Relaxed point defects in Sb2Ga4O9 (Pbam)

Each is one defect in a periodic cell, named by the atoms that it adds and removes. Nearby atoms may have rearranged, and its site needn't be the most stable one. Unless it was free, the lattice is the bulk crystal's, which may come from another functional.

N in place of one O atom (Ga16NO35Sb8, charge -1), loosely relaxed in r2SCAN:
60
Lattice="8.0408 0 5.8748 -8.0408 0 5.8748 0 -8.1204 5.8748" pbc="T T T"
Ga 1.209 -1.294 2.934
O 2.973 -0.761 2.936
O -0.178 -0.157 2.927
Ga -0.001 -4.063 4.358
Ga 4.03 -0.005 4.366
O 1.131 -2.399 4.462
O -2.879 -1.661 4.469
O 1.175 -4.691 5.833
O -1.138 -3.416 5.867
Sb 2.544 -2.666 5.869
Sb -1.471 -1.405 5.87
Sb 6.57 -1.406 5.881
O -5.169 -0.631 5.858
O 2.873 -0.63 5.89
O -1.263 -5.656 7.232
O 2.946 -6.461 7.265
O -6.911 -2.399 7.28
O 1.155 -2.431 7.295
O -2.905 -1.665 7.265
O 5.159 -1.665 7.279
Ga -0.004 -4.104 7.414
Ga -4.012 -0.005 7.382
O -2.916 -7.292 8.81
Ga -1.045 -6.675 8.808
Ga -5.243 -5.354 8.811
Ga 2.663 -5.356 8.811
N 0.817 -5.155 8.807
O -7.02 -4.863 8.809
O 3.963 -4.067 8.826
O -4.125 -3.952 8.821
O 6.991 -3.292 8.81
O -1.028 -3.175 8.811
Ga 5.216 -2.767 8.813
Ga -2.799 -2.742 8.813
Ga 1.265 -1.321 8.81
O 3.044 -0.802 8.811
Ga -3.955 -8.094 10.214
Ga -0.002 -4.107 10.205
O -5.117 -6.456 10.331
O 6.914 -5.722 10.33
O 1.159 -2.435 10.322
O 2.944 -6.463 10.356
O -1.253 -5.666 10.394
O -2.904 -1.663 10.358
O 5.177 -7.479 11.732
Sb 1.523 -6.713 11.746
Sb 5.449 -5.443 11.676
Sb 2.546 -2.667 11.75
O -2.865 -7.479 11.766
Sb -6.518 -6.711 11.751
Sb -2.59 -5.444 11.815
O 1.176 -4.693 11.786
O -1.138 -3.419 11.751
O 2.925 -6.455 13.164
O -1.13 -5.719 13.169
Ga 4.086 -8.094 13.284
Ga -0.001 -4.063 13.261
O 0.13 -8.046 14.687
O -2.945 -7.387 14.686
Ga -1.192 -6.827 14.686

N in place of one O atom (Ga16NO35Sb8, charge +1, atomic moments summing to 1.4 μB), loosely relaxed in r2SCAN:
60
Lattice="8.0408 0 5.8748 -8.0408 0 5.8748 0 -8.1204 5.8748" pbc="T T T"
Ga 1.334 -1.452 2.94
O 3.033 -0.817 2.936
Ga 0 -4.069 4.365
Ga -4.042 -0.004 4.367
O 1.16 -2.442 4.488
O -2.892 -1.64 4.459
Sb -2.566 -5.439 5.838
O 1.158 -4.7 5.883
O -1.158 -3.418 5.869
Sb 2.567 -2.68 5.916
Sb -1.49 -1.398 5.87
Sb 6.551 -1.397 5.879
O -5.179 -0.64 5.882
O 2.861 -0.64 5.867
O 2.889 -6.479 7.292
O -1.157 -5.681 7.264
O -6.888 -2.433 7.261
O 1.133 -2.415 7.289
O -2.874 -1.643 7.285
O 5.151 -1.639 7.294
Ga -0.001 -4.049 7.387
Ga 4 -0.003 7.383
N 0 -8.119 8.825
O -3.033 -7.303 8.813
Ga -1.335 -6.666 8.815
Ga -5.252 -5.366 8.81
Ga 2.796 -5.366 8.811
O -7.026 -4.864 8.811
O 0.997 -4.916 8.812
O -4.017 -4.062 8.811
O 4.018 -4.058 8.814
O -1.016 -3.254 8.814
O 7.043 -3.201 8.815
Ga -2.79 -2.751 8.813
Ga 5.244 -2.751 8.813
Ga 1.218 -1.307 8.812
O 2.995 -0.812 8.812
O -0.003 0 8.809
Ga 4.039 -8.114 10.242
Ga 0 -4.05 10.24
O -5.167 -6.472 10.339
O 2.888 -6.479 10.331
O 6.906 -5.703 10.337
O 1.137 -2.417 10.333
O -2.876 -1.645 10.342
O -1.156 -5.681 10.366
O -2.863 -7.477 11.743
Sb 1.487 -6.721 11.744
O 1.156 -4.7 11.743
Sb 2.565 -2.678 11.713
O 5.177 -7.477 11.757
Sb -6.552 -6.72 11.752
Sb -2.568 -5.437 11.787
O -1.159 -3.417 11.758
O 2.874 -6.473 13.157
O -1.14 -5.698 13.167
Ga -4.001 -8.113 13.257
Ga -0.002 -4.066 13.261
O -2.998 -7.304 14.687
Ga -1.221 -6.81 14.687

N in place of one O atom (Ga16NO35Sb8, charge +3), loosely relaxed in r2SCAN:
60
Lattice="8.0408 0 5.8748 -8.0408 0 5.8748 0 -8.1204 5.8748" pbc="T T T"
Ga 1.367 -1.418 2.908
O 3.075 -0.779 2.938
Ga 0.083 -3.976 4.338
Ga -4.092 -0.013 4.396
O 1.183 -2.356 4.487
O -2.897 -1.665 4.465
Sb -2.51 -5.425 5.83
O 1.108 -4.835 5.819
O -1.108 -3.436 5.82
Sb -1.467 -1.457 5.843
Sb 2.606 -2.598 5.906
Sb 6.591 -1.378 5.918
O -5.173 -0.666 5.93
O 2.93 -0.601 5.859
O -1.198 -5.623 7.299
O -6.833 -2.468 7.277
O 1.118 -2.363 7.254
O -2.838 -1.774 7.277
O 5.168 -1.616 7.287
Ga 0.068 -4.081 7.352
Ga -3.912 -0.201 7.357
O 1.028 -7.18 7.696
N 0.274 -7.869 8.436
O 4.243 -4.184 8.61
Ga -1.352 -6.683 8.815
Ga -5.195 -5.348 8.829
O -6.98 -4.85 8.807
O 1.107 -4.796 8.828
O -0.94 -3.234 8.786
O 7.088 -3.195 8.804
Ga 5.304 -2.709 8.799
Ga 1.244 -1.316 8.812
O 3.022 -0.853 8.792
O -3.042 -7.309 8.866
Ga -2.721 -2.799 8.87
O -3.936 -4.1 9.133
Ga 2.841 -5.055 9.185
Ga 4.099 -8.089 10.234
Ga -0.009 -4.029 10.248
O -5.318 -6.561 10.279
O 1.134 -2.385 10.349
O -2.766 -1.573 10.315
O 2.923 -6.451 10.351
O 7.058 -5.804 10.359
O -1.126 -5.692 10.357
Sb -7.094 -6.806 11.131
O 1.176 -4.698 11.716
Sb 2.57 -2.671 11.714
O -2.952 -7.455 11.775
O 5.234 -7.447 11.753
Sb 1.526 -6.704 11.795
Sb -2.552 -5.43 11.768
O -1.144 -3.396 11.76
O 2.962 -6.412 13.149
O -1.085 -5.713 13.129
Ga 0.029 -4.068 13.249
Ga 4.04 -8.097 13.273
O -2.997 -7.302 14.601
Ga -1.235 -6.792 14.618
O 0.224 -7.888 15.044

N in place of one O atom (Ga16NO35Sb8, atomic moments summing to 0.7 μB), loosely relaxed in r2SCAN:
60
Lattice="8.0408 0 5.8748 -8.0408 0 5.8748 0 -8.1204 5.8748" pbc="T T T"
O 3.039 -0.829 2.93
Ga 1.272 -1.339 2.957
Ga 0.016 -4.059 4.381
O 1.201 -2.474 4.462
O -2.873 -1.635 4.464
Sb -2.547 -5.442 5.882
O 1.163 -4.7 5.905
O -1.144 -3.402 5.883
Sb 2.558 -2.676 5.917
Sb -1.468 -1.376 5.873
Sb 6.567 -1.378 5.886
O -5.166 -0.638 5.873
O 2.865 -0.642 5.87
O 2.881 -6.481 7.302
O -1.15 -5.687 7.299
O -6.885 -2.417 7.294
O 1.125 -2.39 7.296
O -2.867 -1.628 7.287
O 5.157 -1.632 7.298
Ga -0.004 -4.046 7.401
O -3.007 -7.304 8.813
Ga -1.25 -6.765 8.836
Ga -5.237 -5.368 8.805
Ga 2.791 -5.366 8.823
O -7.023 -4.89 8.822
O 1.006 -4.879 8.825
O 4.032 -4.062 8.791
O -4.016 -4.047 8.758
O -1.007 -3.22 8.824
O 7.048 -3.219 8.828
Ga -2.788 -2.735 8.811
Ga 5.26 -2.746 8.817
Ga 1.221 -1.308 8.836
O 2.997 -0.799 8.817
N 0.085 -8.045 9.146
Ga -4.019 -8.111 10.239
Ga 4.027 -8.117 10.238
O -5.145 -6.455 10.35
O 2.874 -6.481 10.338
O -1.204 -5.626 10.343
Ga -0.007 -4.05 10.257
O 1.149 -2.427 10.348
O 6.903 -5.681 10.353
O -2.879 -1.646 10.352
O -2.859 -7.463 11.748
O 5.177 -7.471 11.748
Sb 1.47 -6.744 11.746
Sb -6.557 -6.727 11.754
Sb -2.556 -5.423 11.797
O 1.151 -4.705 11.754
O -1.156 -3.405 11.783
Sb 2.55 -2.671 11.754
O 2.897 -6.469 13.156
O -1.126 -5.706 13.179
Ga -4.004 -8.111 13.26
Ga 4.013 -8.113 13.261
Ga 0.014 -4.061 13.274
O -2.997 -7.295 14.693
Ga -1.218 -6.797 14.713
O -0.005 -8.119 14.858

N in place of one O atom (Ga16NO35Sb8, charge +2, atomic moments summing to 0.7 μB), loosely relaxed in r2SCAN:
60
Lattice="8.0408 0 5.8748 -8.0408 0 5.8748 0 -8.1204 5.8748" pbc="T T T"
Ga 1.358 -1.372 2.916
O 3.132 -0.907 2.954
Ga 0.039 -4.008 4.337
O 1.154 -2.371 4.472
O -2.93 -1.698 4.464
Sb -2.521 -5.42 5.843
O 1.122 -4.8 5.842
O -1.12 -3.429 5.833
Sb -1.468 -1.444 5.809
Sb 2.579 -2.609 5.884
Sb 6.594 -1.383 5.907
O -5.176 -0.637 5.932
O 2.911 -0.605 5.867
O 1.116 -2.363 7.247
O -1.147 -5.652 7.266
O -6.86 -2.448 7.285
O -2.81 -1.747 7.268
O 5.141 -1.643 7.266
Ga 0.048 -4.059 7.363
Ga -3.922 -0.204 7.367
O 1.313 -7.119 7.745
N 0.425 -7.798 8.483
O 4.174 -4.189 8.59
O -2.941 -7.365 8.849
Ga -1.228 -6.728 8.788
O -6.996 -4.852 8.81
O 1.094 -4.731 8.844
O -0.974 -3.247 8.792
O 7.058 -3.195 8.797
Ga 5.267 -2.735 8.782
Ga 1.217 -1.296 8.797
O 3.005 -0.81 8.803
Ga -5.213 -5.347 8.851
Ga -2.748 -2.778 8.857
Ga 2.807 -5.154 9.122
O -3.943 -4.1 9.09
Ga 4.081 -8.105 10.236
Ga -4.058 -8.117 10.259
O -5.233 -6.515 10.345
O -1.109 -5.704 10.345
O 6.951 -5.728 10.319
Ga -0.018 -4.022 10.252
O -2.77 -1.572 10.311
O 2.895 -6.476 10.365
O 1.108 -2.355 10.358
Sb -6.978 -6.802 11.318
O 5.216 -7.446 11.746
Sb -2.541 -5.441 11.74
O 1.175 -4.691 11.731
Sb 2.539 -2.657 11.718
O -2.92 -7.481 11.775
Sb 1.51 -6.711 11.829
O -1.162 -3.414 11.755
O -1.108 -5.702 13.13
O 2.96 -6.42 13.178
Ga 4.056 -8.101 13.276
Ga 0.015 -4.063 13.253
O -3.062 -7.258 14.596
Ga -1.264 -6.792 14.627
O 0.107 -7.974 14.884
